Relaxed structures: P63/mmc YCuO2(11-22) on F-43m InAs(100)

1 cell of YCuO2(11-22) on 4 of InAs(100), with [1-100] along [001]; the film is strained by +2.5% and −0.1% in the plane and −1.3% along its normal. The learned potential PET-MAD placed the film on the substrate, for up to three pairs of terminations. DFT then relaxed up to 6 Å on each side of the interface, with the rest of the substrate held and the rest of the film rigid, and the same atoms of each slab alone.

The strained slab of P63/mmc YCuO2(11-22) alone (22 Cu, 44 O and 22 Y atoms), relaxed in r2SCAN+rVV10:
88
Lattice="4.3047 4.3047 0 -8.6093 8.6093 0 0 0 32" pbc="T T F"
O -4.405 7.948 6.661
Cu -3.296 6.662 7.185
O -2.08 5.348 7.527
Y -4.344 9.572 7.816
Y -2.619 3.311 7.866
O 1.115 5.541 8.248
O -2.499 10.503 8.239
Cu -1.196 9.341 8.611
Cu 2.319 4.288 8.68
O -0.073 7.972 9.018
O -5.063 11.581 8.98
Y -0.847 5.827 9.276
Y -7.222 7.838 9.524
O -1.579 3.673 9.736
O -5.179 8.767 9.72
Cu -3.949 7.441 10.134
Cu -0.378 2.407 10.228
O 0.887 1.178 10.651
O -2.697 6.237 10.687
Y -3.432 4.111 11.048
Y -5.646 10.621 10.982
O 0.121 6.292 11.39
O -3.477 11.272 11.431
Cu 1.371 5.061 11.865
Cu -2.215 10.049 11.912
O 2.613 3.807 12.339
O -0.956 8.825 12.354
Y -1.713 6.699 12.677
Y -8.172 8.85 12.68
O -2.417 4.55 12.997
O -6.01 9.565 12.999
Cu -1.183 3.3 13.507
Cu -4.774 8.319 13.509
O 0.051 2.053 14.018
O -3.536 7.072 14.018
Y 2.212 2.77 14.338
Y -4.243 4.924 14.335
O -0.642 7.08 14.655
O -4.236 12.095 14.657
Cu 0.591 5.83 15.165
Cu -2.999 10.849 15.167
O 1.826 4.583 15.676
O -1.761 9.602 15.676
Y -0.318 0.996 15.995
Y -2.468 7.454 15.993
O -3.172 5.305 16.313
O -6.766 10.32 16.315
Cu -1.939 4.055 16.822
Cu -5.529 9.074 16.825
O -0.704 2.808 17.334
O -4.291 7.827 17.334
Y 1.456 3.526 17.654
Y -4.998 5.68 17.651
O 3.618 4.241 17.973
O -1.397 7.835 17.971
Cu -0.164 6.585 18.48
Cu -3.754 11.604 18.483
O 1.071 5.338 18.992
O -2.516 10.357 18.992
Y -1.074 1.751 19.311
Y -3.223 8.21 19.309
O 1.088 2.466 19.631
O -3.927 6.061 19.629
Cu -2.678 4.838 20.081
Cu -6.283 9.822 20.116
O -1.433 3.608 20.589
O -5.042 8.589 20.616
Y -5.769 6.457 20.935
Y 0.736 4.263 21
O 2.808 5.088 21.334
O -2.217 8.643 21.297
Cu -0.963 7.427 21.832
Cu -4.515 12.48 21.758
O 0.274 6.118 22.281
O -3.314 11.214 22.261
Y -1.974 2.721 22.489
Y -4.073 9.068 22.709
O 0.168 3.296 23.005
O -4.813 6.905 22.97
Cu 1.396 1.974 23.299
Cu -3.7 5.538 23.421
O -2.392 4.368 23.772
O -6.016 9.335 23.777
Y -6.57 7.257 24.127
Y -0.539 5.288 24.188
O -2.842 9.525 24.473
Cu -1.615 8.222 24.808
O -0.556 6.913 25.363

The interface (32 As, 22 Cu, 32 In, 44 O and 22 Y atoms), relaxed in r2SCAN+rVV10:
152
Lattice="4.3047 4.3047 0 -8.6093 8.6093 0 0 0 57.6" pbc="T T F"
As 2.148 4.309 7.261
As -2.156 8.614 7.261
In 2.151 2.656 9.178
In 2.152 5.948 9.192
In -2.154 6.961 9.178
In -2.152 10.253 9.192
As 0.004 2.158 10.632
As -4.301 6.463 10.632
As -0.005 6.462 10.631
As -4.31 10.766 10.631
In -4.281 4.311 12.179
In -0.024 4.31 12.179
In -8.585 8.616 12.179
In -4.329 8.615 12.179
As -2.152 4.305 13.691
As 2.152 4.305 13.691
As -6.457 8.609 13.691
As -2.152 8.609 13.691
In -2.152 2.152 15.213
In 2.152 2.152 15.213
In -6.457 6.457 15.213
In -2.152 6.457 15.213
As 0 2.152 16.735
As -4.305 6.457 16.735
As 0 6.457 16.735
As -4.305 10.762 16.735
In 0 0 18.257
In -4.305 4.305 18.257
In 0 4.305 18.257
In -4.305 8.609 18.257
As -2.152 4.305 19.779
As 2.152 4.305 19.779
As -6.457 8.609 19.779
As -2.152 8.609 19.779
In -2.152 2.152 21.301
In 2.152 2.152 21.301
In -6.457 6.457 21.301
In -2.152 6.457 21.301
As 0 2.152 22.823
As -4.305 6.457 22.823
As 0 6.457 22.823
As -4.305 10.762 22.823
In 0 0 24.345
In -4.305 4.305 24.345
In 0 4.305 24.345
In -4.305 8.609 24.345
As -2.152 4.305 25.867
As 2.152 4.305 25.867
As -6.457 8.609 25.867
As -2.152 8.609 25.867
In -2.268 10.711 27.337
In -2.092 2.161 27.401
In -2.12 6.493 27.352
In 1.978 2.188 27.47
As -4.337 6.235 28.736
As 0.017 6.582 28.911
As -4.344 10.592 28.972
As -0.109 1.917 29.101
In 0.126 4.308 30.17
In -5.039 8.262 30.164
In -3.421 4.368 30.309
In 2.765 3.942 31.021
As -3.23 11.646 31.006
O -3.667 8.171 31.771
As -1.633 4.618 32.145
Cu -4.582 9.642 32.4
O -6.011 10.829 32.493
Y -1.825 7.819 32.733
Y 0.565 1.405 32.754
O 2.78 5.078 33.031
O -5.404 5.483 33.17
Cu -6.639 6.811 33.446
Cu 1.451 6.247 33.521
O 0.072 7.355 34.012
O -7.751 8.205 34.005
Y 2.942 3.293 34.425
Y -3.612 5.204 34.381
O 0.864 2.372 34.716
O -2.764 7.32 34.654
Cu -3.967 8.668 35.062
Cu -0.434 3.571 35.18
O -5.169 9.939 35.616
O -1.679 4.807 35.666
Y -0.882 6.896 35.976
Y -7.266 9.119 36.004
O 3.5 4.14 36.432
O -4.486 4.757 36.371
Cu 2.236 5.363 36.892
Cu -5.705 6.013 36.868
O 0.943 6.56 37.328
O -6.917 7.288 37.324
Y -2.604 4.387 37.663
Y -4.754 10.847 37.661
O -1.888 6.549 37.983
O -6.903 10.143 37.98
Cu 0.456 2.767 38.49
Cu -3.135 7.786 38.492
O -0.792 4.002 39.002
O -4.381 9.024 39.001
Y -0.074 6.162 39.321
Y -6.529 8.317 39.319
O -3.663 4.019 39.641
O -4.374 11.918 39.638
Cu 2.986 4.541 40.148
Cu -4.909 5.256 40.15
O 1.738 5.776 40.66
O -6.156 6.494 40.659
Y -1.849 3.632 40.979
Y -3.999 10.091 40.977
O -1.133 5.794 41.299
O -6.148 9.388 41.296
Cu 1.211 2.011 41.806
Cu -2.379 7.03 41.808
O -0.036 3.246 42.318
O -3.626 8.268 42.317
Y 0.681 5.406 42.637
Y -5.774 7.561 42.635
O -2.908 3.264 42.957
O -3.618 11.162 42.954
Cu 3.741 3.786 43.464
Cu -4.154 4.5 43.466
O 2.494 5.021 43.976
O -5.401 5.738 43.975
Y -1.093 2.876 44.295
Y -3.244 9.336 44.293
O -0.378 5.038 44.614
O -5.393 8.632 44.612
Cu -1.632 6.276 45.099
Cu -6.616 9.881 45.064
O 0.764 2.517 45.572
O -2.865 7.518 45.599
Y -4.996 6.79 45.918
Y 1.419 4.686 45.983
O -2.06 2.453 46.317
O -2.81 10.342 46.281
Cu -3.278 3.739 46.741
Cu -4.026 11.596 46.815
O -4.544 4.941 47.244
O 3.274 4.224 47.265
Y -0.123 1.976 47.472
Y -2.386 8.486 47.693
O 0.452 4.118 47.988
O -4.549 7.746 47.953
Cu -0.87 5.346 48.282
Cu -5.915 8.859 48.404
O 1.524 1.558 48.755
O -2.118 6.543 48.76
Y -4.196 5.989 49.11
Y 2.444 3.411 49.171
O -1.929 9.717 49.457
Cu -3.232 10.945 49.791
O -4.54 12.004 50.346
